Relaxed structures from a DFT study of the Zr vacancy on Si/Zr-terminated C49 ZrSi2(001)

They can include metastable forms and reference structures, such as a clean host or a free molecule. Learned potentials proposed many of the starting structures, and made any amorphous part.

A slab (Si60Zr29), relaxed in r2SCAN with the first 45 atoms held:
89
Lattice="9.2195 7.4329 0 -9.2195 7.4329 0 0 0 24" pbc="T T F"
Zr 0 1.574 6.5
Si -1.844 3.713 6.5
Si 1.844 3.713 6.5
Si -7.376 6.665 6.5
Si -3.688 6.665 6.5
Si 0 6.665 6.5
Si 3.688 6.665 6.5
Si 7.376 6.665 6.5
Zr -5.532 9.007 6.5
Zr -1.844 9.007 6.5
Zr 1.844 9.007 6.5
Zr 5.532 9.007 6.5
Si -3.688 11.146 6.5
Si 0 11.146 6.5
Si 3.688 11.146 6.5
Si -3.688 3.72 8.333
Si 0 3.72 8.333
Si 3.688 3.72 8.333
Zr -5.532 5.859 8.333
Zr -1.844 5.859 8.333
Zr 1.844 5.859 8.333
Zr 5.532 5.859 8.333
Si -7.376 8.201 8.333
Si -3.688 8.201 8.333
Si 0 8.201 8.333
Si 3.688 8.201 8.333
Si 7.376 8.201 8.333
Si -1.844 11.153 8.333
Si 1.844 11.153 8.333
Zr 0 13.291 8.333
Zr 0 1.574 10.166
Si -1.844 3.713 10.166
Si 1.844 3.713 10.166
Si -7.376 6.665 10.166
Si -3.688 6.665 10.166
Si 0 6.665 10.166
Si 3.688 6.665 10.166
Si 7.376 6.665 10.166
Zr -5.532 9.007 10.166
Zr -1.844 9.007 10.166
Zr 1.844 9.007 10.166
Zr 5.532 9.007 10.166
Si -3.688 11.146 10.166
Si 0 11.146 10.166
Si 3.688 11.146 10.166
Si -3.697 3.703 11.981
Si -0.017 3.687 11.992
Si 3.699 3.709 12.022
Zr -5.535 5.876 12.004
Zr -1.844 5.861 11.998
Zr 1.864 5.866 12.034
Zr 5.523 5.875 12.014
Si 3.685 8.143 12.038
Si -7.38 8.212 12.031
Si -3.681 8.209 12.02
Si -0.002 8.208 12.01
Si 7.375 8.223 11.994
Si -1.855 11.14 12.007
Si 1.847 11.136 11.992
Zr 0.003 13.3 11.997
Si 1.803 3.698 13.673
Si -1.888 3.688 13.84
Si -7.372 6.673 13.849
Si -3.7 6.67 13.823
Si -0.01 6.684 13.816
Si 7.432 6.702 13.8
Zr 5.545 8.96 13.849
Si -3.614 11.094 13.829
Zr -0.033 1.508 13.912
Zr -5.529 8.956 13.893
Zr 1.84 8.959 13.864
Si 0.042 11.146 13.855
Si 3.692 11.111 13.917
Zr -1.832 8.96 13.959
Si 3.664 6.827 14.054
Si 5.6 5.767 15.065
Si -3.669 3.727 15.541
Zr 1.71 5.712 15.544
Si 1.851 11.183 15.543
Si -0.237 3.752 15.647
Zr -5.515 5.862 15.585
Zr -1.864 5.879 15.573
Si -1.701 11.139 15.577
Zr 0.022 13.276 15.602
Si -3.717 7.932 15.806
Si 0.088 7.892 15.815
Si 1.959 2.867 15.876
Si 7.071 7.664 15.914
Si -7.376 7.903 15.894

A slab (Si60Zr29), relaxed in r2SCAN with the first 45 atoms held:
89
Lattice="9.2195 7.4329 0 -9.2195 7.4329 0 0 0 24" pbc="T T F"
Zr 0 1.574 6.5
Si -1.844 3.713 6.5
Si 1.844 3.713 6.5
Si -7.376 6.665 6.5
Si -3.688 6.665 6.5
Si 0 6.665 6.5
Si 3.688 6.665 6.5
Si 7.376 6.665 6.5
Zr -5.532 9.007 6.5
Zr -1.844 9.007 6.5
Zr 1.844 9.007 6.5
Zr 5.532 9.007 6.5
Si -3.688 11.146 6.5
Si 0 11.146 6.5
Si 3.688 11.146 6.5
Si -3.688 3.72 8.333
Si 0 3.72 8.333
Si 3.688 3.72 8.333
Zr -5.532 5.859 8.333
Zr -1.844 5.859 8.333
Zr 1.844 5.859 8.333
Zr 5.532 5.859 8.333
Si -7.376 8.201 8.333
Si -3.688 8.201 8.333
Si 0 8.201 8.333
Si 3.688 8.201 8.333
Si 7.376 8.201 8.333
Si -1.844 11.153 8.333
Si 1.844 11.153 8.333
Zr 0 13.291 8.333
Zr 0 1.574 10.166
Si -1.844 3.713 10.166
Si 1.844 3.713 10.166
Si -7.376 6.665 10.166
Si -3.688 6.665 10.166
Si 0 6.665 10.166
Si 3.688 6.665 10.166
Si 7.376 6.665 10.166
Zr -5.532 9.007 10.166
Zr -1.844 9.007 10.166
Zr 1.844 9.007 10.166
Zr 5.532 9.007 10.166
Si -3.688 11.146 10.166
Si 0 11.146 10.166
Si 3.688 11.146 10.166
Si -3.688 3.706 11.969
Si -0.004 3.69 11.977
Si 3.679 3.72 11.999
Zr -5.518 5.875 11.992
Zr -1.81 5.876 12.019
Si -7.366 8.172 12.024
Si -3.689 8.196 12.016
Si 0.003 8.214 11.992
Si 3.693 8.153 12.021
Si 7.37 8.196 12.003
Si -1.847 11.149 11.975
Si 1.853 11.157 11.967
Zr 0.002 13.305 11.988
Zr 1.822 5.884 12.09
Zr 5.487 5.876 12.052
Si 1.794 3.529 13.764
Si -1.864 3.692 13.815
Si -7.359 6.609 13.828
Si -3.667 6.647 13.822
Si 7.389 6.661 13.811
Zr 1.864 9.05 13.775
Zr -0.019 1.454 13.893
Zr -5.519 8.946 13.943
Zr -1.853 8.978 13.859
Zr 5.533 8.954 13.857
Si -3.637 11.149 13.888
Si 0.009 11.145 13.917
Si 3.702 11.137 13.916
Si -0.006 6.989 13.995
Si 3.644 6.86 14.071
Si 1.186 5.322 15.119
Si -3.656 3.745 15.527
Zr -1.826 5.778 15.54
Si 1.856 11.188 15.533
Si 3.784 3.658 15.562
Zr 5.634 5.834 15.6
Zr -5.502 5.884 15.596
Si -1.815 11.167 15.554
Zr 0.01 13.323 15.592
Si -0.312 3.495 15.678
Si -7.367 7.907 15.785
Si -3.578 7.909 15.796
Si 7.323 7.959 15.774
Si 3.103 5.811 16.349

A slab (Si60Zr29), relaxed in r2SCAN with the first 45 atoms held:
89
Lattice="9.2195 7.4329 0 -9.2195 7.4329 0 0 0 24" pbc="T T F"
Zr 0 1.574 6.5
Si -1.844 3.713 6.5
Si 1.844 3.713 6.5
Si -7.376 6.665 6.5
Si -3.688 6.665 6.5
Si 0 6.665 6.5
Si 3.688 6.665 6.5
Si 7.376 6.665 6.5
Zr -5.532 9.007 6.5
Zr -1.844 9.007 6.5
Zr 1.844 9.007 6.5
Zr 5.532 9.007 6.5
Si -3.688 11.146 6.5
Si 0 11.146 6.5
Si 3.688 11.146 6.5
Si -3.688 3.72 8.333
Si 0 3.72 8.333
Si 3.688 3.72 8.333
Zr -5.532 5.859 8.333
Zr -1.844 5.859 8.333
Zr 1.844 5.859 8.333
Zr 5.532 5.859 8.333
Si -7.376 8.201 8.333
Si -3.688 8.201 8.333
Si 0 8.201 8.333
Si 3.688 8.201 8.333
Si 7.376 8.201 8.333
Si -1.844 11.153 8.333
Si 1.844 11.153 8.333
Zr 0 13.291 8.333
Zr 0 1.574 10.166
Si -1.844 3.713 10.166
Si 1.844 3.713 10.166
Si -7.376 6.665 10.166
Si -3.688 6.665 10.166
Si 0 6.665 10.166
Si 3.688 6.665 10.166
Si 7.376 6.665 10.166
Zr -5.532 9.007 10.166
Zr -1.844 9.007 10.166
Zr 1.844 9.007 10.166
Zr 5.532 9.007 10.166
Si -3.688 11.146 10.166
Si 0 11.146 10.166
Si 3.688 11.146 10.166
Si -3.693 3.702 11.991
Si -0.022 3.687 11.975
Si 3.697 3.708 12.024
Zr -5.526 5.877 11.995
Zr -1.837 5.863 11.998
Zr 1.87 5.852 12.033
Zr 5.516 5.883 12.026
Si -7.389 8.228 11.994
Si -3.654 8.211 12.012
Si 0.002 8.209 12.01
Si 3.676 8.177 12.027
Si 7.361 8.196 12.006
Si -1.814 11.133 12.027
Si 1.816 11.145 12.03
Zr -0.002 13.307 12.005
Si -3.659 11.099 13.709
Si 1.763 3.68 13.773
Si -7.326 6.746 13.835
Si -3.679 6.673 13.821
Si -0.003 6.672 13.815
Si 7.424 6.657 13.823
Zr -5.519 8.945 13.817
Zr -0.047 1.505 13.87
Si -1.89 3.679 13.87
Zr 5.535 8.941 13.873
Zr -1.81 8.964 13.922
Zr 1.811 8.985 13.893
Si 3.699 11.135 13.919
Si 0.032 11.169 13.895
Si 3.594 6.881 14.029
Si 5.427 5.846 15.015
Si -3.677 3.736 15.55
Si -0.082 3.701 15.531
Si 1.847 11.215 15.549
Zr 1.732 5.704 15.568
Zr -5.514 5.882 15.576
Zr -1.838 5.864 15.564
Zr 0.14 13.388 15.584
Si -3.68 7.929 15.85
Si 0.085 7.881 15.818
Si 2.675 2.997 15.947
Si -7.324 8.056 15.879
Si -4.03 10.285 15.914
Si 7.021 7.502 15.962

A slab (Si60Zr29), relaxed in r2SCAN with the first 45 atoms held:
89
Lattice="9.2195 7.4329 0 -9.2195 7.4329 0 0 0 24" pbc="T T F"
Zr 0 1.574 6.5
Si -1.844 3.713 6.5
Si 1.844 3.713 6.5
Si -7.376 6.665 6.5
Si -3.688 6.665 6.5
Si 0 6.665 6.5
Si 3.688 6.665 6.5
Si 7.376 6.665 6.5
Zr -5.532 9.007 6.5
Zr -1.844 9.007 6.5
Zr 1.844 9.007 6.5
Zr 5.532 9.007 6.5
Si -3.688 11.146 6.5
Si 0 11.146 6.5
Si 3.688 11.146 6.5
Si -3.688 3.72 8.333
Si 0 3.72 8.333
Si 3.688 3.72 8.333
Zr -5.532 5.859 8.333
Zr -1.844 5.859 8.333
Zr 1.844 5.859 8.333
Zr 5.532 5.859 8.333
Si -7.376 8.201 8.333
Si -3.688 8.201 8.333
Si 0 8.201 8.333
Si 3.688 8.201 8.333
Si 7.376 8.201 8.333
Si -1.844 11.153 8.333
Si 1.844 11.153 8.333
Zr 0 13.291 8.333
Zr 0 1.574 10.166
Si -1.844 3.713 10.166
Si 1.844 3.713 10.166
Si -7.376 6.665 10.166
Si -3.688 6.665 10.166
Si 0 6.665 10.166
Si 3.688 6.665 10.166
Si 7.376 6.665 10.166
Zr -5.532 9.007 10.166
Zr -1.844 9.007 10.166
Zr 1.844 9.007 10.166
Zr 5.532 9.007 10.166
Si -3.688 11.146 10.166
Si 0 11.146 10.166
Si 3.688 11.146 10.166
Si -3.696 3.702 12.006
Si -0.02 3.696 11.982
Si 3.696 3.698 12.009
Zr -5.53 5.877 11.994
Zr -1.834 5.87 11.998
Zr 1.871 5.869 12.026
Zr 5.534 5.861 11.964
Si 7.354 8.145 12.049
Si -7.396 8.232 11.993
Si -3.656 8.226 12.004
Si 0.015 8.229 12.017
Si -1.826 11.136 12.041
Si 1.808 11.147 12.043
Zr -0.025 13.321 12.023
Si 3.686 8.148 12.059
Si -3.678 11.183 13.707
Si 1.791 3.718 13.779
Si -3.68 6.693 13.827
Si -0.001 6.692 13.822
Si -7.343 6.753 13.842
Zr -5.531 8.939 13.794
Zr -0.038 1.519 13.874
Si -1.88 3.693 13.881
Si 3.808 6.595 13.934
Si 7.249 6.602 13.937
Zr 5.514 8.943 13.931
Zr -1.821 8.969 13.903
Zr 1.854 8.965 13.924
Si 3.687 11.15 13.918
Si 0.024 11.18 13.902
Si -0.047 3.74 15.534
Si -3.678 3.801 15.55
Zr -5.516 5.906 15.586
Zr -1.842 5.891 15.58
Zr 1.799 5.852 15.605
Si 1.834 11.243 15.553
Zr 0.083 13.468 15.596
Si 0.03 7.92 15.812
Si -3.698 7.984 15.847
Si 2.673 3.028 15.932
Si 3.765 7.756 15.898
Si 7.281 7.841 15.865
Si -7.295 8.066 15.869
Si -4.061 10.341 15.858

A slab (Si60Zr29), relaxed in r2SCAN with the first 45 atoms held:
89
Lattice="9.2195 7.4329 0 -9.2195 7.4329 0 0 0 24" pbc="T T F"
Zr 0 1.574 6.5
Si -1.844 3.713 6.5
Si 1.844 3.713 6.5
Si -7.376 6.665 6.5
Si -3.688 6.665 6.5
Si 0 6.665 6.5
Si 3.688 6.665 6.5
Si 7.376 6.665 6.5
Zr -5.532 9.007 6.5
Zr -1.844 9.007 6.5
Zr 1.844 9.007 6.5
Zr 5.532 9.007 6.5
Si -3.688 11.146 6.5
Si 0 11.146 6.5
Si 3.688 11.146 6.5
Si -3.688 3.72 8.333
Si 0 3.72 8.333
Si 3.688 3.72 8.333
Zr -5.532 5.859 8.333
Zr -1.844 5.859 8.333
Zr 1.844 5.859 8.333
Zr 5.532 5.859 8.333
Si -7.376 8.201 8.333
Si -3.688 8.201 8.333
Si 0 8.201 8.333
Si 3.688 8.201 8.333
Si 7.376 8.201 8.333
Si -1.844 11.153 8.333
Si 1.844 11.153 8.333
Zr 0 13.291 8.333
Zr 0 1.574 10.166
Si -1.844 3.713 10.166
Si 1.844 3.713 10.166
Si -7.376 6.665 10.166
Si -3.688 6.665 10.166
Si 0 6.665 10.166
Si 3.688 6.665 10.166
Si 7.376 6.665 10.166
Zr -5.532 9.007 10.166
Zr -1.844 9.007 10.166
Zr 1.844 9.007 10.166
Zr 5.532 9.007 10.166
Si -3.688 11.146 10.166
Si 0 11.146 10.166
Si 3.688 11.146 10.166
Si -3.697 3.691 11.994
Si -0.018 3.691 12.002
Si 3.702 3.709 12.016
Zr -5.537 5.87 12.006
Zr -1.847 5.862 12.001
Zr 1.86 5.881 12.025
Zr 5.53 5.87 11.956
Si -7.373 8.217 12.031
Si -3.681 8.227 12.014
Si 0 8.223 12.016
Si 3.684 8.152 12.048
Si -1.855 11.144 11.997
Si 1.844 11.145 11.997
Zr -0.013 13.314 12.012
Si 7.379 8.137 12.056
Si 1.819 3.734 13.682
Si -1.879 3.682 13.842
Si -3.7 6.693 13.823
Si -0.02 6.697 13.821
Si -3.603 11.19 13.779
Zr -0.001 1.526 13.905
Si 3.79 6.601 13.928
Si -7.38 6.689 13.856
Zr 1.845 8.943 13.896
Zr 5.524 8.908 13.927
Zr -5.514 8.978 13.882
Zr -1.844 8.984 13.947
Si 3.683 11.118 13.914
Si 0.049 11.152 13.881
Si 7.229 6.566 13.959
Si -3.67 3.753 15.544
Si -1.789 11.314 15.475
Zr -5.514 5.874 15.587
Zr -1.877 5.888 15.578
Zr 1.773 5.861 15.584
Si 1.86 11.199 15.565
Zr -0.012 13.346 15.636
Si -0.23 3.76 15.674
Si 0.012 7.936 15.805
Si 7.323 7.903 15.849
Si -3.714 7.96 15.803
Si 1.954 2.892 15.88
Si 3.711 7.768 15.887
Si -7.343 7.927 15.895

A slab (Si60Zr29), relaxed in r2SCAN with the first 45 atoms held:
89
Lattice="9.2195 7.4329 0 -9.2195 7.4329 0 0 0 24" pbc="T T F"
Zr 0 1.574 6.5
Si -1.844 3.713 6.5
Si 1.844 3.713 6.5
Si -7.376 6.665 6.5
Si -3.688 6.665 6.5
Si 0 6.665 6.5
Si 3.688 6.665 6.5
Si 7.376 6.665 6.5
Zr -5.532 9.007 6.5
Zr -1.844 9.007 6.5
Zr 1.844 9.007 6.5
Zr 5.532 9.007 6.5
Si -3.688 11.146 6.5
Si 0 11.146 6.5
Si 3.688 11.146 6.5
Si -3.688 3.72 8.333
Si 0 3.72 8.333
Si 3.688 3.72 8.333
Zr -5.532 5.859 8.333
Zr -1.844 5.859 8.333
Zr 1.844 5.859 8.333
Zr 5.532 5.859 8.333
Si -7.376 8.201 8.333
Si -3.688 8.201 8.333
Si 0 8.201 8.333
Si 3.688 8.201 8.333
Si 7.376 8.201 8.333
Si -1.844 11.153 8.333
Si 1.844 11.153 8.333
Zr 0 13.291 8.333
Zr 0 1.574 10.166
Si -1.844 3.713 10.166
Si 1.844 3.713 10.166
Si -7.376 6.665 10.166
Si -3.688 6.665 10.166
Si 0 6.665 10.166
Si 3.688 6.665 10.166
Si 7.376 6.665 10.166
Zr -5.532 9.007 10.166
Zr -1.844 9.007 10.166
Zr 1.844 9.007 10.166
Zr 5.532 9.007 10.166
Si -3.688 11.146 10.166
Si 0 11.146 10.166
Si 3.688 11.146 10.166
Si -3.708 3.697 11.981
Si 0.008 3.698 12.009
Si 3.706 3.703 12.041
Zr -5.522 5.87 11.998
Zr -1.817 5.87 12.026
Zr 1.846 5.862 11.964
Zr 5.507 5.888 12.023
Si 3.667 8.145 12.049
Si -7.344 8.226 12.004
Si -3.673 8.229 12.017
Si 7.356 8.232 11.993
Si -1.88 11.146 12.043
Si 1.836 11.135 12.006
Zr 0.002 13.31 11.993
Si -0.001 8.148 12.06
Si 1.854 3.751 13.708
Zr 0 1.506 13.794
Si -1.897 3.719 13.778
Si -7.369 6.693 13.827
Si -3.689 6.692 13.822
Si 7.408 6.752 13.842
Si 0.121 6.594 13.935
Si 3.562 6.602 13.938
Zr 1.827 8.942 13.932
Zr -5.509 8.969 13.903
Zr -1.834 8.965 13.924
Zr 5.495 8.952 13.875
Si -0.001 11.149 13.918
Si 3.653 11.125 13.881
Si -3.664 11.18 13.902
Si -3.735 3.74 15.535
Zr -5.53 5.891 15.58
Zr -1.889 5.853 15.605
Zr 5.615 6.034 15.597
Si -1.854 11.241 15.554
Si 1.854 11.233 15.551
Zr 0.016 13.338 15.587
Si -3.658 7.921 15.811
Si -7.387 7.984 15.847
Si 1.469 2.909 15.858
Si -1.017 3.028 15.931
Si 0.078 7.754 15.898
Si 3.595 7.842 15.865
Si 7.456 8.065 15.87

A slab (Si60Zr29), relaxed in r2SCAN with the first 45 atoms held:
89
Lattice="9.2195 7.4329 0 -9.2195 7.4329 0 0 0 24" pbc="T T F"
Zr 0 1.574 6.5
Si -1.844 3.713 6.5
Si 1.844 3.713 6.5
Si -7.376 6.665 6.5
Si -3.688 6.665 6.5
Si 0 6.665 6.5
Si 3.688 6.665 6.5
Si 7.376 6.665 6.5
Zr -5.532 9.007 6.5
Zr -1.844 9.007 6.5
Zr 1.844 9.007 6.5
Zr 5.532 9.007 6.5
Si -3.688 11.146 6.5
Si 0 11.146 6.5
Si 3.688 11.146 6.5
Si -3.688 3.72 8.333
Si 0 3.72 8.333
Si 3.688 3.72 8.333
Zr -5.532 5.859 8.333
Zr -1.844 5.859 8.333
Zr 1.844 5.859 8.333
Zr 5.532 5.859 8.333
Si -7.376 8.201 8.333
Si -3.688 8.201 8.333
Si 0 8.201 8.333
Si 3.688 8.201 8.333
Si 7.376 8.201 8.333
Si -1.844 11.153 8.333
Si 1.844 11.153 8.333
Zr 0 13.291 8.333
Zr 0 1.574 10.166
Si -1.844 3.713 10.166
Si 1.844 3.713 10.166
Si -7.376 6.665 10.166
Si -3.688 6.665 10.166
Si 0 6.665 10.166
Si 3.688 6.665 10.166
Si 7.376 6.665 10.166
Zr -5.532 9.007 10.166
Zr -1.844 9.007 10.166
Zr 1.844 9.007 10.166
Zr 5.532 9.007 10.166
Si -3.688 11.146 10.166
Si 0 11.146 10.166
Si 3.688 11.146 10.166
Zr 5.532 5.868 11.939
Si -3.688 3.696 11.997
Si -0.001 3.702 11.989
Si 3.696 3.709 11.983
Zr -5.537 5.873 12.007
Zr -1.838 5.873 12.007
Zr 1.86 5.878 12.007
Si -7.376 8.211 12.026
Si -3.688 8.207 12.023
Si 0 8.211 12.027
Si -1.852 11.142 11.983
Si 1.845 11.134 11.989
Zr -0.016 13.311 12.007
Si 3.69 8.13 12.056
Si 7.373 8.13 12.056
Si -7.388 6.674 13.842
Si -3.688 6.651 13.835
Si 0.013 6.674 13.842
Zr -0.015 1.512 13.9
Si -1.843 3.691 13.922
Si 1.822 3.712 13.871
Si 3.839 6.529 13.937
Si 7.224 6.529 13.937
Zr 1.859 8.945 13.9
Zr 5.532 8.918 13.924
Zr -5.517 8.983 13.923
Zr -1.859 8.983 13.923
Si 0.022 11.145 13.871
Si 3.687 11.124 13.922
Si -3.688 11.24 13.936
Si -3.688 3.801 15.547
Si 0.004 3.773 15.548
Si 3.606 3.824 15.52
Si 1.84 11.206 15.548
Si -1.762 11.256 15.52
Zr -5.537 5.903 15.6
Zr -1.838 5.903 15.601
Zr 1.861 5.916 15.627
Zr -0.018 13.349 15.626
Si -3.688 7.949 15.794
Si -7.388 7.97 15.804
Si 0.012 7.97 15.804
Si 3.82 7.824 15.854
Si 7.244 7.824 15.854

A slab (Si60Zr29), relaxed in r2SCAN with the first 45 atoms held:
89
Lattice="9.2195 7.4329 0 -9.2195 7.4329 0 0 0 24" pbc="T T F"
Zr 0 1.574 6.5
Si -1.844 3.713 6.5
Si 1.844 3.713 6.5
Si -7.376 6.665 6.5
Si -3.688 6.665 6.5
Si 0 6.665 6.5
Si 3.688 6.665 6.5
Si 7.376 6.665 6.5
Zr -5.532 9.007 6.5
Zr -1.844 9.007 6.5
Zr 1.844 9.007 6.5
Zr 5.532 9.007 6.5
Si -3.688 11.146 6.5
Si 0 11.146 6.5
Si 3.688 11.146 6.5
Si -3.688 3.72 8.333
Si 0 3.72 8.333
Si 3.688 3.72 8.333
Zr -5.532 5.859 8.333
Zr -1.844 5.859 8.333
Zr 1.844 5.859 8.333
Zr 5.532 5.859 8.333
Si -7.376 8.201 8.333
Si -3.688 8.201 8.333
Si 0 8.201 8.333
Si 3.688 8.201 8.333
Si 7.376 8.201 8.333
Si -1.844 11.153 8.333
Si 1.844 11.153 8.333
Zr 0 13.291 8.333
Zr 0 1.574 10.166
Si -1.844 3.713 10.166
Si 1.844 3.713 10.166
Si -7.376 6.665 10.166
Si -3.688 6.665 10.166
Si 0 6.665 10.166
Si 3.688 6.665 10.166
Si 7.376 6.665 10.166
Zr -5.532 9.007 10.166
Zr -1.844 9.007 10.166
Zr 1.844 9.007 10.166
Zr 5.532 9.007 10.166
Si -3.688 11.146 10.166
Si 0 11.146 10.166
Si 3.688 11.146 10.166
Si -3.714 3.697 11.971
Si 0.005 3.699 12.006
Zr -5.528 5.871 12
Zr -1.836 5.853 12.006
Zr 1.854 5.88 12.028
Zr 5.507 5.873 12.037
Si -7.347 8.214 12.013
Si -3.68 8.219 12.017
Si -0.006 8.213 12.009
Si 3.676 8.162 12.027
Si 7.365 8.221 11.983
Si -1.877 11.134 12.034
Si 1.831 11.136 11.989
Zr 0.002 13.305 11.992
Si 3.713 3.706 12.052
Si 1.855 3.665 13.711
Zr -0.006 1.506 13.817
Si -1.907 3.708 13.78
Si -7.372 6.674 13.82
Si -3.697 6.675 13.815
Si -0.066 6.694 13.82
Si 7.42 6.745 13.83
Zr 5.525 8.974 13.838
Zr -1.828 8.95 13.915
Zr 1.815 8.944 13.87
Zr -5.511 8.957 13.921
Si -3.636 11.144 13.895
Si 0.012 11.134 13.902
Si 3.641 11.113 13.883
Si 3.744 6.853 14.036
Si 1.869 5.863 15.038
Si -3.744 3.715 15.52
Si 1.838 11.171 15.549
Zr -1.935 5.79 15.593
Zr -5.539 5.864 15.569
Zr 5.711 5.885 15.557
Si -1.816 11.195 15.553
Zr 0.003 13.31 15.567
Si -3.653 7.899 15.813
Si 1.493 2.845 15.906
Si -1.022 3.005 15.948
Si -7.386 7.925 15.852
Si 7.382 8.051 15.874
Si 0.286 7.553 15.961

A slab (Si60Zr29), relaxed in r2SCAN with the first 45 atoms held:
89
Lattice="9.2195 7.4329 0 -9.2195 7.4329 0 0 0 24" pbc="T T F"
Zr 0 1.574 6.5
Si -1.844 3.713 6.5
Si 1.844 3.713 6.5
Si -7.376 6.665 6.5
Si -3.688 6.665 6.5
Si 0 6.665 6.5
Si 3.688 6.665 6.5
Si 7.376 6.665 6.5
Zr -5.532 9.007 6.5
Zr -1.844 9.007 6.5
Zr 1.844 9.007 6.5
Zr 5.532 9.007 6.5
Si -3.688 11.146 6.5
Si 0 11.146 6.5
Si 3.688 11.146 6.5
Si -3.688 3.72 8.333
Si 0 3.72 8.333
Si 3.688 3.72 8.333
Zr -5.532 5.859 8.333
Zr -1.844 5.859 8.333
Zr 1.844 5.859 8.333
Zr 5.532 5.859 8.333
Si -7.376 8.201 8.333
Si -3.688 8.201 8.333
Si 0 8.201 8.333
Si 3.688 8.201 8.333
Si 7.376 8.201 8.333
Si -1.844 11.153 8.333
Si 1.844 11.153 8.333
Zr 0 13.291 8.333
Zr 0 1.574 10.166
Si -1.844 3.713 10.166
Si 1.844 3.713 10.166
Si -7.376 6.665 10.166
Si -3.688 6.665 10.166
Si 0 6.665 10.166
Si 3.688 6.665 10.166
Si 7.376 6.665 10.166
Zr -5.532 9.007 10.166
Zr -1.844 9.007 10.166
Zr 1.844 9.007 10.166
Zr 5.532 9.007 10.166
Si -3.688 11.146 10.166
Si 0 11.146 10.166
Si 3.688 11.146 10.166
Si -3.71 3.712 11.97
Si -0.052 3.701 11.954
Si 3.738 3.685 12.016
Zr -5.53 5.884 12
Zr -1.833 5.86 12.001
Si 7.361 8.141 12.014
Si -7.35 8.202 12.002
Si -3.661 8.211 12.013
Si 0.008 8.195 11.994
Si 3.676 8.193 12.011
Si -1.845 11.145 11.995
Si 1.838 11.169 11.972
Zr -0.021 13.318 12.006
Zr 1.877 5.88 12.086
Zr 5.475 5.882 12.079
Si 1.748 3.49 13.513
Zr -0.007 1.483 13.786
Si -1.87 3.723 13.783
Si -7.39 6.66 13.831
Si -3.679 6.656 13.817
Si -0.063 6.705 13.843
Zr 1.805 9.019 13.841
Zr 5.554 9.027 13.821
Si -3.475 10.996 13.838
Zr -5.505 8.894 13.883
Zr -1.771 8.938 13.907
Si 3.66 11.144 13.893
Si 0.013 11.188 13.875
Si 7.264 6.768 14.024
Si 3.728 7.031 14.06
Zr 3.627 4.563 14.903
Si 1.756 6.433 15.294
Si -3.711 3.738 15.524
Si 1.846 11.219 15.547
Zr -1.894 5.803 15.6
Zr -5.527 5.878 15.584
Si -1.744 11.2 15.569
Zr -0.014 13.35 15.62
Si 1.632 2.885 15.815
Si -7.383 7.934 15.848
Si -3.646 7.903 15.803
Si -0.852 3.093 15.919
Si 0.028 7.951 15.903
Si 7.457 8.187 15.931
